Relaxed structures from a DFT study of Hf(NEtMe)4 adsorbed on Si0.5Ge0.5(100)-(2×1), with one Cl on each dimer atom

They can include metastable forms and reference structures, such as a clean host or a free molecule. Learned potentials proposed many of the starting structures, and made any amorphous part.

A slab (C12Cl16Ge56H64HfN4Si56), relaxed in r2SCAN+rVV10 with the first 64 atoms held:
209
Lattice="15.6507 0 0 0 15.6507 0 0 0 35" pbc="T T F"
H 3.107 1.948 5.04
H 12.512 1.946 5.008
H 0.803 1.963 5.042
H 4.72 1.97 5.039
H 7.02 1.961 5.039
H 8.599 1.957 5.013
H 10.968 1.97 5.013
H 14.876 1.956 5.012
H 0.782 5.863 5
H 3.145 5.868 5.019
H 4.719 5.871 5.035
H 7.013 5.864 5.027
H 8.603 5.864 5.006
H 10.963 5.868 5.009
H 12.541 5.868 5.04
H 14.838 5.865 5.027
H 0.774 9.782 5.013
H 3.142 9.795 5.013
H 4.686 9.771 5.008
H 7.051 9.782 5.012
H 8.629 9.788 5.042
H 10.932 9.774 5.04
H 12.545 9.795 5.039
H 14.845 9.786 5.039
H 0.778 13.689 5.006
H 3.138 13.694 5.009
H 4.716 13.693 5.04
H 7.013 13.69 5.027
H 8.608 13.689 5
H 10.97 13.694 5.019
H 12.544 13.696 5.035
H 14.838 13.69 5.027
Si 1.956 1.956 5.954
Si 5.869 1.956 5.954
Ge 9.782 1.956 5.954
Ge 13.694 1.956 5.954
Ge 1.956 5.869 5.954
Si 5.869 5.869 5.954
Ge 9.782 5.869 5.954
Si 13.694 5.869 5.954
Ge 1.956 9.782 5.954
Ge 5.869 9.782 5.954
Si 9.782 9.782 5.954
Si 13.694 9.782 5.954
Ge 1.956 13.694 5.954
Si 5.869 13.694 5.954
Ge 9.782 13.694 5.954
Si 13.694 13.694 5.954
Ge 1.956 0 7.337
Si 5.869 0 7.337
Si 9.782 0 7.337
Si 13.694 0 7.337
Si 1.956 3.913 7.337
Ge 5.869 3.913 7.337
Ge 9.782 3.913 7.337
Ge 13.694 3.913 7.337
Si 1.956 7.825 7.337
Si 5.869 7.825 7.337
Ge 9.782 7.825 7.337
Si 13.694 7.825 7.337
Ge 1.956 11.738 7.337
Ge 5.869 11.738 7.337
Si 9.782 11.738 7.337
Ge 13.694 11.738 7.337
Ge 7.824 0.002 8.718
Ge 0.023 3.916 8.736
Si 11.743 3.935 8.712
Si 3.893 3.959 8.698
Si 3.915 7.77 8.668
Si 11.766 7.795 8.682
Ge 15.648 7.827 8.717
Ge 7.849 11.743 8.736
Si 3.917 11.761 8.711
Si 11.719 11.785 8.7
Si 3.942 15.62 8.682
Si 11.741 15.595 8.67
Ge 7.82 3.951 8.78
Ge 7.793 7.796 8.758
Ge 15.644 11.778 8.78
Ge 15.618 15.621 8.758
Ge 11.765 1.932 9.99
Ge 3.944 1.952 9.988
Ge 3.939 9.757 9.987
Ge 11.768 9.778 9.989
Si 7.802 1.961 10.062
Si 15.625 1.955 10.061
Si 3.942 5.874 10.12
Si 7.799 9.782 10.06
Si 15.625 9.787 10.06
Si 11.768 13.7 10.124
Si 7.792 5.878 10.216
Ge 11.761 5.874 10.159
Ge 15.635 5.873 10.209
Ge 3.934 13.699 10.159
Ge 7.81 13.699 10.211
Si 15.617 13.705 10.218
Ge 1.95 1.93 11.365
Si 5.879 1.936 11.376
Ge 9.774 1.955 11.37
Si 13.701 1.967 11.382
Ge 1.946 9.781 11.365
Si 5.874 9.792 11.378
Ge 9.773 9.759 11.367
Si 13.704 9.76 11.377
Ge 2.012 5.872 11.587
Si 5.846 5.892 11.564
Ge 9.759 5.9 11.615
Si 13.687 5.869 11.634
Ge 1.934 13.725 11.618
Si 5.86 13.691 11.635
Ge 9.837 13.698 11.592
Si 13.672 13.722 11.569
Si 13.723 0.099 12.832
Si 5.896 7.921 12.821
Si 1.93 0.103 12.9
Si 5.882 0.086 12.851
Ge 9.769 0.086 12.936
Ge 1.988 3.817 12.913
Ge 5.836 3.836 12.862
Ge 9.819 3.831 12.93
Si 13.668 3.822 12.854
Ge 1.938 7.912 12.926
Si 9.755 7.928 12.896
Si 13.711 7.913 12.854
Si 5.838 11.643 12.856
Ge 9.809 11.644 12.922
Ge 1.993 11.653 12.929
Ge 13.661 11.661 12.86
Ge 3.918 0.731 14.091
Si 7.779 0.668 14.128
Si 15.637 0.674 14.089
Ge 11.796 0.769 14.117
Ge 7.812 3.138 14.136
Ge 15.614 3.147 14.095
Si 3.924 3.191 14.145
Si 11.79 3.23 14.135
Si 7.808 8.488 14.083
Si 15.608 8.489 14.137
Ge 3.968 8.58 14.103
Ge 11.742 8.561 14.083
Si 3.961 11.042 14.136
Ge 7.781 10.96 14.098
Si 11.75 11.018 14.147
Ge 15.635 10.962 14.134
Cl 7.783 7.763 15.999
Cl 7.747 15.6 16.044
Cl 15.617 15.615 16.011
Cl 11.829 0.022 16.146
Cl 3.946 3.871 16.072
Cl 11.806 3.93 16.058
Cl 15.619 3.876 16.132
Cl 3.992 7.788 16.116
Cl 11.757 7.8 16.108
Cl 15.608 7.757 16.051
Cl 3.965 11.729 16.065
Cl 7.761 11.658 16.146
Cl 11.778 11.686 16.08
Cl 3.93 15.61 16.112
Cl 7.788 3.843 16.18
Cl 15.596 11.722 16.159
H 13.558 5.6 17.638
H 1.732 9.62 17.579
H 1.842 5.745 18.03
H 14.656 9.597 18.195
H 13.671 7.227 18.279
H 3.557 5.749 18.426
C 13.562 6.179 18.577
H 11.401 6.355 18.634
H 2.574 4.304 18.745
C 1.759 9.645 18.68
H 3.913 9.82 18.7
H 14.572 3.771 18.787
C 2.573 5.405 18.777
H 3.325 8.171 18.939
H 1.585 10.697 18.957
N 0.706 8.826 19.244
C 3.131 9.22 19.17
C 15.05 9.461 19.213
C 12.214 6 19.272
N 14.709 5.8 19.379
H 12.016 4.952 19.503
C 14.729 4.38 19.69
H 15.07 10.447 19.7
H 14.311 8.857 19.763
H 0.047 4.096 20.112
N 2.232 5.905 20.095
Hf 0.532 7.01 20.148
H 5.03 5.76 20.171
H 12.188 6.563 20.209
H 3.204 9.338 20.254
H 13.957 4.086 20.415
H 3.176 4.324 21.099
C 3.108 5.424 21.147
C 4.518 6.01 21.102
H 4.481 7.098 21.187
H 5.121 5.619 21.924
H 2.649 5.673 22.108
N 0.196 7.365 22.119
H 0.59 9.404 22.07
H 15.083 5.428 22.391
C 0.439 8.618 22.817
C 15.296 6.33 22.972
H 2.555 8.351 23.177
H 14.351 6.649 23.437
H 15.196 8.9 23.397
C 1.651 8.582 23.745
H 0.329 6.037 23.78
H 1.791 9.549 24.235
H 1.54 7.829 24.526

A slab (C12Cl16Ge56H64HfN4Si56), relaxed in r2SCAN+rVV10 with the first 64 atoms held:
209
Lattice="15.6507 0 0 0 15.6507 0 0 0 35" pbc="T T F"
H 3.107 1.948 5.04
H 12.512 1.946 5.008
H 0.803 1.963 5.042
H 4.72 1.97 5.039
H 7.02 1.961 5.039
H 8.599 1.957 5.013
H 10.968 1.97 5.013
H 14.876 1.956 5.012
H 0.782 5.863 5
H 3.145 5.868 5.019
H 4.719 5.871 5.035
H 7.013 5.864 5.027
H 8.603 5.864 5.006
H 10.963 5.868 5.009
H 12.541 5.868 5.04
H 14.838 5.865 5.027
H 0.774 9.782 5.013
H 3.142 9.795 5.013
H 4.686 9.771 5.008
H 7.051 9.782 5.012
H 8.629 9.788 5.042
H 10.932 9.774 5.04
H 12.545 9.795 5.039
H 14.845 9.786 5.039
H 0.778 13.689 5.006
H 3.138 13.694 5.009
H 4.716 13.693 5.04
H 7.013 13.69 5.027
H 8.608 13.689 5
H 10.97 13.694 5.019
H 12.544 13.696 5.035
H 14.838 13.69 5.027
Si 1.956 1.956 5.954
Si 5.869 1.956 5.954
Ge 9.782 1.956 5.954
Ge 13.694 1.956 5.954
Ge 1.956 5.869 5.954
Si 5.869 5.869 5.954
Ge 9.782 5.869 5.954
Si 13.694 5.869 5.954
Ge 1.956 9.782 5.954
Ge 5.869 9.782 5.954
Si 9.782 9.782 5.954
Si 13.694 9.782 5.954
Ge 1.956 13.694 5.954
Si 5.869 13.694 5.954
Ge 9.782 13.694 5.954
Si 13.694 13.694 5.954
Ge 1.956 0 7.337
Si 5.869 0 7.337
Si 9.782 0 7.337
Si 13.694 0 7.337
Si 1.956 3.913 7.337
Ge 5.869 3.913 7.337
Ge 9.782 3.913 7.337
Ge 13.694 3.913 7.337
Si 1.956 7.825 7.337
Si 5.869 7.825 7.337
Ge 9.782 7.825 7.337
Si 13.694 7.825 7.337
Ge 1.956 11.738 7.337
Ge 5.869 11.738 7.337
Si 9.782 11.738 7.337
Ge 13.694 11.738 7.337
Ge 7.824 0.003 8.718
Ge 0.023 3.916 8.736
Si 11.743 3.935 8.711
Si 3.893 3.96 8.698
Si 3.916 7.769 8.668
Si 11.766 7.795 8.682
Ge 15.648 7.827 8.718
Ge 7.849 11.742 8.736
Si 3.917 11.761 8.71
Si 11.719 11.784 8.7
Si 3.942 15.622 8.681
Si 11.74 15.593 8.668
Ge 7.819 3.951 8.78
Ge 7.793 7.795 8.758
Ge 15.644 11.776 8.78
Ge 15.618 15.621 8.757
Ge 11.762 1.93 9.986
Ge 3.943 1.954 9.989
Ge 3.941 9.757 9.985
Ge 11.77 9.776 9.991
Si 7.8 1.961 10.063
Si 15.625 1.955 10.061
Si 3.942 5.874 10.121
Si 7.801 9.781 10.06
Si 15.625 9.786 10.062
Si 11.767 13.699 10.122
Si 7.79 5.878 10.217
Ge 11.76 5.875 10.158
Ge 15.637 5.874 10.21
Ge 3.935 13.701 10.156
Ge 7.813 13.699 10.211
Si 15.615 13.704 10.216
Ge 1.95 1.933 11.368
Si 5.877 1.938 11.378
Ge 9.773 1.954 11.369
Si 13.697 1.962 11.375
Ge 1.95 9.78 11.362
Si 5.875 9.791 11.377
Ge 9.776 9.759 11.368
Si 13.704 9.758 11.382
Ge 2.014 5.873 11.591
Si 5.844 5.894 11.568
Ge 9.759 5.899 11.614
Si 13.687 5.869 11.632
Ge 1.934 13.729 11.61
Si 5.862 13.694 11.63
Ge 9.839 13.695 11.595
Si 13.668 13.718 11.568
Si 13.719 0.096 12.828
Si 13.663 3.818 12.841
Si 5.894 7.923 12.827
Si 5.845 11.647 12.847
Si 1.93 0.103 12.898
Si 5.881 0.087 12.851
Ge 9.768 0.086 12.936
Ge 1.987 3.818 12.921
Ge 5.833 3.837 12.866
Ge 9.818 3.83 12.93
Ge 1.945 7.914 12.93
Si 9.755 7.927 12.895
Si 13.713 7.909 12.861
Ge 9.814 11.641 12.927
Ge 1.996 11.659 12.916
Ge 13.657 11.66 12.864
Ge 3.917 0.73 14.092
Si 7.778 0.667 14.127
Si 15.634 0.667 14.082
Ge 11.795 0.768 14.116
Ge 7.811 3.136 14.135
Ge 15.602 3.137 14.083
Si 11.791 3.23 14.131
Si 7.809 8.489 14.083
Ge 11.741 8.548 14.088
Si 15.615 8.501 14.133
Ge 3.969 8.6 14.111
Ge 7.782 10.961 14.097
Ge 15.641 10.967 14.12
Si 3.964 11.059 14.121
Si 3.924 3.189 14.153
Si 11.752 11.007 14.157
Cl 7.782 7.764 15.999
Cl 3.982 11.767 16.041
Cl 7.745 15.598 16.043
Cl 15.614 15.604 16.002
Cl 11.83 0.016 16.144
Cl 3.944 3.863 16.084
Cl 11.811 3.936 16.052
Cl 15.563 3.866 16.12
Cl 11.739 7.748 16.101
Cl 15.633 7.845 16.073
Cl 3.986 7.867 16.146
Cl 7.763 11.66 16.145
Cl 11.784 11.67 16.093
Cl 3.925 15.611 16.115
Cl 7.789 3.84 16.18
Cl 15.624 11.677 16.162
H 2.238 5.732 17.556
H 13.699 9.457 17.668
H 13.813 6.754 18.148
H 2.084 9.686 18.059
H 0.616 5.787 18.217
H 1.57 3.54 18.537
C 1.671 5.707 18.503
H 2.055 11.39 18.527
H 4.042 6.805 18.68
C 13.73 9.466 18.769
C 2.383 10.389 18.847
H 13.529 11.614 18.843
H 3.482 10.389 18.862
H 15.199 11.046 18.962
H 12.696 9.279 19.097
C 1.898 4.358 19.182
C 13.972 7.093 19.183
N 2.023 6.856 19.312
N 14.584 8.406 19.268
C 14.17 10.834 19.257
H 2.954 4.195 19.406
C 3.444 6.924 19.598
H 14.603 6.335 19.673
H 12.999 7.066 19.695
H 3.701 7.896 20.031
H 1.342 4.306 20.121
Hf 0.77 8.266 20.134
N 1.791 10.017 20.119
H 3.783 6.151 20.302
H 14.121 10.888 20.348
H 4.143 11.383 20.823
H 1.695 11.98 20.848
C 2.028 10.981 21.177
C 3.484 11.065 21.631
H 3.826 10.09 21.986
H 1.403 10.706 22.031
N 0.439 7.858 22.096
H 14.018 7.969 22.078
H 2.469 7.359 22.315
H 3.59 11.783 22.447
C 14.825 7.881 22.811
C 1.557 7.432 22.917
H 14.677 6.922 23.334
H 14.795 9.986 23.311
H 1.38 6.44 23.36
H 1.773 8.129 23.738
C 14.701 9.023 23.818
H 13.731 8.99 24.318
H 15.472 8.968 24.588

A slab (C12Cl16Ge56H64HfN4Si56), relaxed in r2SCAN+rVV10 with the first 64 atoms held:
209
Lattice="15.6507 0 0 0 15.6507 0 0 0 35" pbc="T T F"
H 3.107 1.948 5.04
H 12.512 1.946 5.008
H 0.803 1.963 5.042
H 4.72 1.97 5.039
H 7.02 1.961 5.039
H 8.599 1.957 5.013
H 10.968 1.97 5.013
H 14.876 1.956 5.012
H 0.782 5.863 5
H 3.145 5.868 5.019
H 4.719 5.871 5.035
H 7.013 5.864 5.027
H 8.603 5.864 5.006
H 10.963 5.868 5.009
H 12.541 5.868 5.04
H 14.838 5.865 5.027
H 0.774 9.782 5.013
H 3.142 9.795 5.013
H 4.686 9.771 5.008
H 7.051 9.782 5.012
H 8.629 9.788 5.042
H 10.932 9.774 5.04
H 12.545 9.795 5.039
H 14.845 9.786 5.039
H 0.778 13.689 5.006
H 3.138 13.694 5.009
H 4.716 13.693 5.04
H 7.013 13.69 5.027
H 8.608 13.689 5
H 10.97 13.694 5.019
H 12.544 13.696 5.035
H 14.838 13.69 5.027
Si 1.956 1.956 5.954
Si 5.869 1.956 5.954
Ge 9.782 1.956 5.954
Ge 13.694 1.956 5.954
Ge 1.956 5.869 5.954
Si 5.869 5.869 5.954
Ge 9.782 5.869 5.954
Si 13.694 5.869 5.954
Ge 1.956 9.782 5.954
Ge 5.869 9.782 5.954
Si 9.782 9.782 5.954
Si 13.694 9.782 5.954
Ge 1.956 13.694 5.954
Si 5.869 13.694 5.954
Ge 9.782 13.694 5.954
Si 13.694 13.694 5.954
Ge 1.956 0 7.337
Si 5.869 0 7.337
Si 9.782 0 7.337
Si 13.694 0 7.337
Si 1.956 3.913 7.337
Ge 5.869 3.913 7.337
Ge 9.782 3.913 7.337
Ge 13.694 3.913 7.337
Si 1.956 7.825 7.337
Si 5.869 7.825 7.337
Ge 9.782 7.825 7.337
Si 13.694 7.825 7.337
Ge 1.956 11.738 7.337
Ge 5.869 11.738 7.337
Si 9.782 11.738 7.337
Ge 13.694 11.738 7.337
Ge 7.823 0.003 8.717
Ge 0.023 3.917 8.737
Si 11.743 3.936 8.711
Si 3.893 3.96 8.699
Ge -0.001 7.827 8.717
Si 3.915 7.769 8.668
Si 11.766 7.796 8.682
Ge 7.849 11.742 8.736
Si 3.917 11.76 8.711
Si 11.719 11.785 8.698
Si 3.941 15.62 8.682
Si 11.741 15.594 8.668
Ge 7.82 3.952 8.781
Ge 7.793 7.796 8.757
Ge 15.645 11.776 8.781
Ge 15.619 15.621 8.757
Ge 11.764 1.931 9.987
Ge 3.941 1.953 9.989
Ge 3.94 9.756 9.989
Ge 11.769 9.779 9.989
Si 7.799 1.961 10.061
Si 15.625 1.954 10.06
Si 3.943 5.874 10.122
Si 7.801 9.781 10.06
Si 15.628 9.784 10.062
Si 11.768 13.699 10.122
Si 7.791 5.881 10.217
Ge 11.761 5.875 10.157
Ge 15.636 5.875 10.211
Ge 3.934 13.699 10.159
Ge 7.811 13.7 10.21
Si 15.617 13.705 10.217
Ge 1.948 1.932 11.369
Si 5.876 1.935 11.377
Ge 9.773 1.952 11.366
Si 13.7 1.964 11.377
Ge 1.95 9.778 11.37
Si 5.876 9.788 11.379
Ge 9.776 9.76 11.367
Si 13.705 9.758 11.376
Ge 2.014 5.872 11.592
Si 5.845 5.895 11.568
Ge 9.761 5.905 11.614
Si 13.686 5.871 11.633
Ge 1.933 13.726 11.617
Si 5.861 13.691 11.632
Ge 9.837 13.697 11.592
Si 13.672 13.721 11.567
Si 13.72 0.098 12.83
Si 13.667 3.821 12.844
Si 5.899 7.922 12.832
Si 5.843 11.642 12.848
Si 1.93 0.103 12.901
Si 5.88 0.086 12.851
Ge 9.769 0.086 12.935
Ge 1.985 3.817 12.922
Ge 5.832 3.836 12.862
Ge 9.816 3.832 12.919
Ge 1.947 7.91 12.937
Si 9.763 7.934 12.897
Si 13.703 7.913 12.857
Ge 9.81 11.643 12.922
Ge 1.993 11.656 12.93
Ge 13.663 11.659 12.855
Ge 3.917 0.732 14.094
Si 7.778 0.668 14.125
Si 15.634 0.668 14.087
Ge 11.794 0.773 14.115
Ge 7.811 3.136 14.126
Ge 15.604 3.141 14.097
Si 11.787 3.233 14.119
Si 7.818 8.485 14.088
Si 15.606 8.491 14.123
Ge 3.974 8.594 14.118
Ge 11.741 8.562 14.109
Ge 7.781 10.96 14.099
Si 11.755 11.025 14.145
Ge 15.636 10.959 14.133
Si 3.966 11.055 14.131
Si 3.923 3.192 14.151
Cl 11.801 3.951 16.036
Cl 7.827 7.732 15.995
Cl 15.575 7.774 16.043
Cl 11.813 11.773 16.048
Cl 7.749 15.611 16.046
Cl 15.611 15.595 16.003
Cl 3.947 3.876 16.079
Cl 15.571 3.862 16.138
Cl 11.733 7.81 16.139
Cl 7.734 11.696 16.134
Cl 3.981 11.761 16.051
Cl 3.93 15.612 16.116
Cl 11.824 0.05 16.154
Cl 7.793 3.84 16.171
Cl 4.024 7.855 16.152
Cl 15.611 11.646 16.185
H 9.798 9.936 17.406
H 13.576 6.326 17.697
H 9.834 5.87 18.062
H 13.775 8.719 18.337
H 12.282 5.387 18.423
H 7.686 9.28 18.365
H 11.262 9.784 18.374
C 10.18 9.923 18.438
H 9.979 4.196 18.594
H 8.414 5.026 18.691
C 13.108 6.064 18.659
C 9.5 5.156 18.83
H 9.989 10.921 18.864
H 14.509 4.447 18.958
N 9.559 8.877 19.224
N 12.554 7.26 19.276
C 13.49 8.365 19.34
C 8.134 9.116 19.357
C 14.123 5.306 19.511
H 7.458 7.063 19.489
H 14.975 5.932 19.784
H 14.416 8.109 19.875
H 13.048 9.214 19.873
H 7.972 10.06 19.908
C 7.394 7.992 20.059
N 9.812 5.645 20.158
Hf 10.71 7.462 20.156
H 6.34 8.249 20.175
H 9.578 2.851 20.435
H 13.66 4.939 20.429
H 8.139 4.793 21.093
H 7.801 7.801 21.057
C 9.234 4.853 21.225
C 9.798 3.438 21.328
H 10.883 3.467 21.453
H 9.402 9.644 21.808
H 13.268 6.803 21.941
N 10.826 8.118 22.093
H 9.365 2.915 22.182
H 9.404 5.381 22.169
H 11.973 5.636 22.234
C 10.021 9.217 22.599
C 12.554 6.448 22.686
H 10.65 10.024 23.003
C 11.651 7.573 23.155
H 9.357 8.889 23.413
H 13.114 6.027 23.522
H 12.269 8.371 23.599
H 11.005 7.208 23.971

A slab (C12Cl16Ge56H64HfN4Si56), relaxed in r2SCAN+rVV10 with the first 64 atoms held:
209
Lattice="15.6507 0 0 0 15.6507 0 0 0 35" pbc="T T F"
H 3.107 1.948 5.04
H 12.512 1.946 5.008
H 0.803 1.963 5.042
H 4.72 1.97 5.039
H 7.02 1.961 5.039
H 8.599 1.957 5.013
H 10.968 1.97 5.013
H 14.876 1.956 5.012
H 0.782 5.863 5
H 3.145 5.868 5.019
H 4.719 5.871 5.035
H 7.013 5.864 5.027
H 8.603 5.864 5.006
H 10.963 5.868 5.009
H 12.541 5.868 5.04
H 14.838 5.865 5.027
H 0.774 9.782 5.013
H 3.142 9.795 5.013
H 4.686 9.771 5.008
H 7.051 9.782 5.012
H 8.629 9.788 5.042
H 10.932 9.774 5.04
H 12.545 9.795 5.039
H 14.845 9.786 5.039
H 0.778 13.689 5.006
H 3.138 13.694 5.009
H 4.716 13.693 5.04
H 7.013 13.69 5.027
H 8.608 13.689 5
H 10.97 13.694 5.019
H 12.544 13.696 5.035
H 14.838 13.69 5.027
Si 1.956 1.956 5.954
Si 5.869 1.956 5.954
Ge 9.782 1.956 5.954
Ge 13.694 1.956 5.954
Ge 1.956 5.869 5.954
Si 5.869 5.869 5.954
Ge 9.782 5.869 5.954
Si 13.694 5.869 5.954
Ge 1.956 9.782 5.954
Ge 5.869 9.782 5.954
Si 9.782 9.782 5.954
Si 13.694 9.782 5.954
Ge 1.956 13.694 5.954
Si 5.869 13.694 5.954
Ge 9.782 13.694 5.954
Si 13.694 13.694 5.954
Ge 1.956 0 7.337
Si 5.869 0 7.337
Si 9.782 0 7.337
Si 13.694 0 7.337
Si 1.956 3.913 7.337
Ge 5.869 3.913 7.337
Ge 9.782 3.913 7.337
Ge 13.694 3.913 7.337
Si 1.956 7.825 7.337
Si 5.869 7.825 7.337
Ge 9.782 7.825 7.337
Si 13.694 7.825 7.337
Ge 1.956 11.738 7.337
Ge 5.869 11.738 7.337
Si 9.782 11.738 7.337
Ge 13.694 11.738 7.337
Ge 7.822 0.003 8.715
Ge 0.023 3.919 8.737
Si 11.742 3.936 8.712
Si 3.893 3.961 8.7
Si 3.915 7.768 8.669
Si 11.767 7.795 8.682
Ge 15.649 7.827 8.718
Ge 7.849 11.739 8.736
Si 3.917 11.76 8.712
Si 11.719 11.784 8.699
Si 3.941 15.622 8.683
Si 11.741 15.595 8.667
Ge 7.82 3.953 8.782
Ge 7.793 7.794 8.757
Ge 15.645 11.774 8.78
Ge 15.619 15.621 8.755
Ge 11.764 1.931 9.987
Ge 3.942 1.954 9.992
Ge 3.939 9.755 9.991
Ge 11.768 9.777 9.99
Si 7.798 1.96 10.06
Si 15.627 1.955 10.058
Si 3.942 5.875 10.126
Si 7.8 9.777 10.062
Si 15.626 9.784 10.063
Si 11.767 13.7 10.119
Si 7.792 5.881 10.221
Ge 11.76 5.875 10.16
Ge 15.635 5.876 10.214
Ge 3.934 13.7 10.158
Ge 7.807 13.7 10.205
Si 15.619 13.705 10.212
Ge 1.948 1.933 11.37
Si 5.878 1.938 11.38
Ge 9.77 1.95 11.363
Si 13.703 1.963 11.373
Ge 1.947 9.776 11.372
Si 5.875 9.788 11.38
Ge 9.775 9.75 11.37
Si 13.703 9.758 11.378
Ge 2.012 5.873 11.597
Si 5.846 5.895 11.572
Ge 9.761 5.905 11.621
Si 13.684 5.872 11.637
Ge 1.934 13.727 11.615
Si 5.861 13.694 11.632
Ge 9.833 13.699 11.582
Si 13.675 13.721 11.559
Si 13.725 0.094 12.821
Si 13.668 3.817 12.842
Si 5.897 7.923 12.835
Si 5.841 11.645 12.848
Si 1.93 0.103 12.901
Si 5.882 0.087 12.853
Ge 9.763 0.081 12.93
Ge 1.984 3.817 12.925
Ge 5.836 3.837 12.869
Ge 9.817 3.827 12.919
Ge 1.942 7.911 12.945
Si 9.764 7.931 12.916
Si 13.701 7.916 12.863
Ge 9.804 11.646 12.906
Ge 1.993 11.657 12.926
Ge 13.664 11.666 12.851
Ge 3.917 0.732 14.094
Si 7.779 0.669 14.129
Si 15.633 0.666 14.086
Ge 11.795 0.756 14.1
Ge 7.817 3.138 14.137
Ge 15.603 3.139 14.1
Si 11.789 3.21 14.106
Si 7.812 8.492 14.093
Si 15.6 8.495 14.136
Ge 3.971 8.597 14.12
Ge 11.747 8.583 14.117
Ge 7.782 10.966 14.096
Si 11.747 11.041 14.128
Ge 15.636 10.964 14.13
Si 3.964 11.058 14.131
Si 3.924 3.192 14.153
Cl 11.805 3.893 16.032
Cl 7.803 7.764 16.011
Cl 11.767 11.785 16.035
Cl 7.752 15.602 16.046
Cl 15.607 15.587 16.001
Cl 11.83 0.027 16.136
Cl 3.948 3.873 16.081
Cl 15.566 3.859 16.142
Cl 15.55 7.791 16.059
Cl 7.755 11.693 16.134
Cl 3.98 11.766 16.05
Cl 3.93 15.611 16.116
Cl 7.815 3.852 16.179
Cl 4.008 7.857 16.153
Cl 11.782 7.924 16.182
Cl 15.61 11.669 16.174
H 10.538 5.788 17.606
H 13.049 5.758 17.65
H 9.397 9.725 17.754
H 13.051 9.984 18.1
H 11.011 10.152 18.315
H 13.72 12.376 18.363
C 9.967 10.058 18.633
C 12.969 5.828 18.747
C 10.577 5.926 18.695
H 14.685 10.116 18.7
H 14.451 7.396 18.924
H 9.619 11.072 18.888
H 15.103 5.749 19.013
H 9.696 6.51 18.973
C 13.633 10.292 18.977
H 12.842 4.79 19.101
N 11.796 6.598 19.118
H 10.487 4.929 19.154
C 13.416 11.782 19.228
C 14.265 6.388 19.3
H 7.862 8.661 19.269
H 12.362 11.983 19.433
N 9.841 9.136 19.745
C 8.457 8.987 20.141
N 13.285 9.449 20.111
H 13.995 12.126 20.087
Hf 11.615 8.275 20.287
H 14.238 6.44 20.393
H 8.04 9.967 20.428
H 15.283 9.103 20.711
H 8.631 7.01 21.022
C 14.324 9.452 21.125
C 8.254 8.003 21.28
H 7.192 7.911 21.511
H 11.644 5.489 21.615
H 14.499 10.449 21.554
H 14.061 8.784 21.949
N 11.521 7.509 22.172
H 8.773 8.326 22.183
H 10.404 10.026 22.419
C 11.532 6.1 22.512
H 12.159 10.192 22.546
H 10.6 5.8 23.016
C 11.268 9.815 23.055
H 12.359 5.855 23.195
C 11.38 8.329 23.361
H 10.487 8.01 23.926
H 12.235 8.159 24.038
H 11.151 10.386 23.977
